Relaxed structures from a DFT study of AsH3 adsorbed on Si(111), with one H on each top Si atom

They can include metastable forms and reference structures, such as a clean host or a free molecule. Learned potentials proposed many of the starting structures, and made any amorphous part.

A slab (AsH21Si54), relaxed in r2SCAN+rVV10 with the first 27 atoms held:
76
Lattice="11.531 0 0 -5.7655 9.9862 0 0 0 27" pbc="T T F"
H 1.922 1.11 5
H 5.766 1.11 5
H 9.609 1.11 5
H 0 4.438 5
H 3.844 4.438 5
H 7.687 4.438 5
H -1.922 7.767 5
H 1.922 7.767 5
H 5.766 7.767 5
Si 1.922 1.11 6.496
Si 5.766 1.11 6.496
Si 9.609 1.11 6.496
Si 0 4.438 6.496
Si 3.844 4.438 6.496
Si 7.687 4.438 6.496
Si -1.922 7.767 6.496
Si 1.922 7.767 6.496
Si 5.766 7.767 6.496
Si 0 0 7.28
Si 3.844 0 7.28
Si 7.687 0 7.28
Si -1.922 3.329 7.28
Si 1.922 3.329 7.28
Si 5.766 3.329 7.28
Si -3.844 6.657 7.28
Si 0 6.657 7.28
Si 3.844 6.657 7.28
Si 0.001 0 9.629
Si 3.844 0.002 9.63
Si 7.688 0 9.629
Si -1.921 3.329 9.629
Si 1.924 3.328 9.63
Si 5.765 3.328 9.63
Si -3.843 6.657 9.629
Si -0.001 6.656 9.626
Si 3.844 6.657 9.629
Si 0.001 2.219 10.416
Si 3.845 2.219 10.425
Si 7.689 2.219 10.416
Si -1.921 5.547 10.416
Si 1.921 5.548 10.411
Si 5.767 5.548 10.416
Si -3.843 8.877 10.416
Si 0.001 8.874 10.41
Si 3.845 8.876 10.416
Si 0.001 2.219 12.767
Si 3.846 2.221 12.782
Si 7.691 2.219 12.767
Si -1.921 5.547 12.767
Si 1.92 5.549 12.76
Si 5.766 5.548 12.768
Si -3.842 8.876 12.767
Si 0.001 8.872 12.758
Si 3.845 8.876 12.768
Si 1.922 1.108 13.533
Si 5.772 1.101 13.523
Si 9.612 1.109 13.53
Si 0.002 4.438 13.528
Si 3.841 4.446 13.529
Si 7.688 4.438 13.529
Si -1.919 7.766 13.528
Si 1.923 7.766 13.526
Si 5.768 7.767 13.53
H 1.912 1.102 15.029
H 5.794 1.067 15.017
H 9.611 1.109 15.026
H 0.006 4.44 15.024
H 7.694 4.439 15.025
H 3.828 4.471 15.023
H -1.915 7.77 15.024
H 1.918 7.764 15.022
H 5.768 7.766 15.026
H 3.853 2.268 16.625
H 5.731 3.357 16.646
As 5.032 2.379 17.572
H 4.368 3.511 18.336

A slab (AsH21Si54), relaxed in r2SCAN+rVV10 with the first 27 atoms held:
76
Lattice="11.531 0 0 -5.7655 9.9862 0 0 0 27" pbc="T T F"
H 1.922 1.11 5
H 5.766 1.11 5
H 9.609 1.11 5
H 0 4.438 5
H 3.844 4.438 5
H 7.687 4.438 5
H -1.922 7.767 5
H 1.922 7.767 5
H 5.766 7.767 5
Si 1.922 1.11 6.496
Si 5.766 1.11 6.496
Si 9.609 1.11 6.496
Si 0 4.438 6.496
Si 3.844 4.438 6.496
Si 7.687 4.438 6.496
Si -1.922 7.767 6.496
Si 1.922 7.767 6.496
Si 5.766 7.767 6.496
Si 0 0 7.28
Si 3.844 0 7.28
Si 7.687 0 7.28
Si -1.922 3.329 7.28
Si 1.922 3.329 7.28
Si 5.766 3.329 7.28
Si -3.844 6.657 7.28
Si 0 6.657 7.28
Si 3.844 6.657 7.28
Si 0 0 9.629
Si 3.845 -0.001 9.628
Si 7.687 0 9.629
Si -1.921 3.329 9.629
Si 1.922 3.329 9.629
Si 5.766 3.33 9.63
Si 0 6.657 9.629
Si 3.845 6.656 9.63
Si 7.687 6.656 9.63
Si 0.001 2.219 10.416
Si 3.845 2.218 10.413
Si 7.688 2.219 10.415
Si -1.921 5.548 10.415
Si 1.922 5.548 10.415
Si 5.766 5.547 10.423
Si -3.842 8.876 10.412
Si 0.001 8.876 10.417
Si 3.844 8.876 10.414
Si 0.001 2.218 12.767
Si 3.844 2.216 12.763
Si 7.688 2.218 12.766
Si -1.92 5.548 12.766
Si 1.922 5.547 12.765
Si 5.765 5.546 12.779
Si -3.84 8.877 12.762
Si 0.001 8.876 12.769
Si 3.844 8.877 12.765
Si 1.924 1.108 13.528
Si 5.767 1.109 13.529
Si 9.611 1.109 13.529
Si 0.001 4.437 13.529
Si 3.84 4.433 13.53
Si 7.692 4.436 13.531
Si -1.921 7.766 13.53
Si 1.924 7.765 13.53
Si 5.769 7.772 13.524
H 1.926 1.106 15.023
H 5.766 1.112 15.025
H 9.61 1.107 15.024
H 0.002 4.438 15.025
H 3.825 4.42 15.024
H 7.705 4.428 15.027
H -1.925 7.766 15.025
H 1.926 7.765 15.026
H 5.778 7.798 15.02
H 5.717 5.252 16.638
H 4.07 6.613 17.021
As 5.443 6.375 17.621
H 4.879 5.404 18.642

A slab (AsH21Si54), relaxed in r2SCAN+rVV10 with the first 27 atoms held:
76
Lattice="11.531 0 0 -5.7655 9.9862 0 0 0 27" pbc="T T F"
H 1.922 1.11 5
H 5.766 1.11 5
H 9.609 1.11 5
H 0 4.438 5
H 3.844 4.438 5
H 7.687 4.438 5
H -1.922 7.767 5
H 1.922 7.767 5
H 5.766 7.767 5
Si 1.922 1.11 6.496
Si 5.766 1.11 6.496
Si 9.609 1.11 6.496
Si 0 4.438 6.496
Si 3.844 4.438 6.496
Si 7.687 4.438 6.496
Si -1.922 7.767 6.496
Si 1.922 7.767 6.496
Si 5.766 7.767 6.496
Si 0 0 7.28
Si 3.844 0 7.28
Si 7.687 0 7.28
Si -1.922 3.329 7.28
Si 1.922 3.329 7.28
Si 5.766 3.329 7.28
Si -3.844 6.657 7.28
Si 0 6.657 7.28
Si 3.844 6.657 7.28
Si 0 0 9.629
Si 3.844 0 9.629
Si 7.687 0 9.629
Si -1.922 3.329 9.63
Si 1.922 3.328 9.629
Si 5.766 3.328 9.629
Si -3.842 6.657 9.63
Si -0.001 6.657 9.63
Si 3.844 6.659 9.626
Si 0.001 2.218 10.416
Si 3.845 2.218 10.416
Si 7.688 2.218 10.416
Si -1.921 5.546 10.425
Si 1.924 5.549 10.41
Si 5.765 5.548 10.411
Si -3.843 8.876 10.416
Si 0.001 8.876 10.416
Si 3.844 8.877 10.416
Si 0.002 2.217 12.767
Si 3.845 2.219 12.768
Si 7.687 2.219 12.768
Si -1.922 5.545 12.781
Si 1.926 5.549 12.758
Si 5.764 5.549 12.76
Si -3.843 8.876 12.767
Si 0.001 8.876 12.767
Si 3.844 8.877 12.767
Si 1.924 1.108 13.53
Si 5.767 1.108 13.53
Si 9.61 1.109 13.529
Si 0.011 4.437 13.523
Si 3.845 4.439 13.526
Si 7.679 4.437 13.529
Si -1.92 7.768 13.533
Si 1.923 7.765 13.528
Si 5.766 7.765 13.528
H 1.923 1.109 15.026
H 5.768 1.108 15.026
H 9.611 1.104 15.025
H 0.05 4.436 15.018
H 3.844 4.443 15.022
H 7.651 4.436 15.023
H -1.92 7.78 15.029
H 1.923 7.76 15.024
H 5.767 7.761 15.024
H 9.56 3.349 16.647
H -1.965 5.52 16.631
As -1.479 4.441 17.579
H 8.734 4.45 18.333
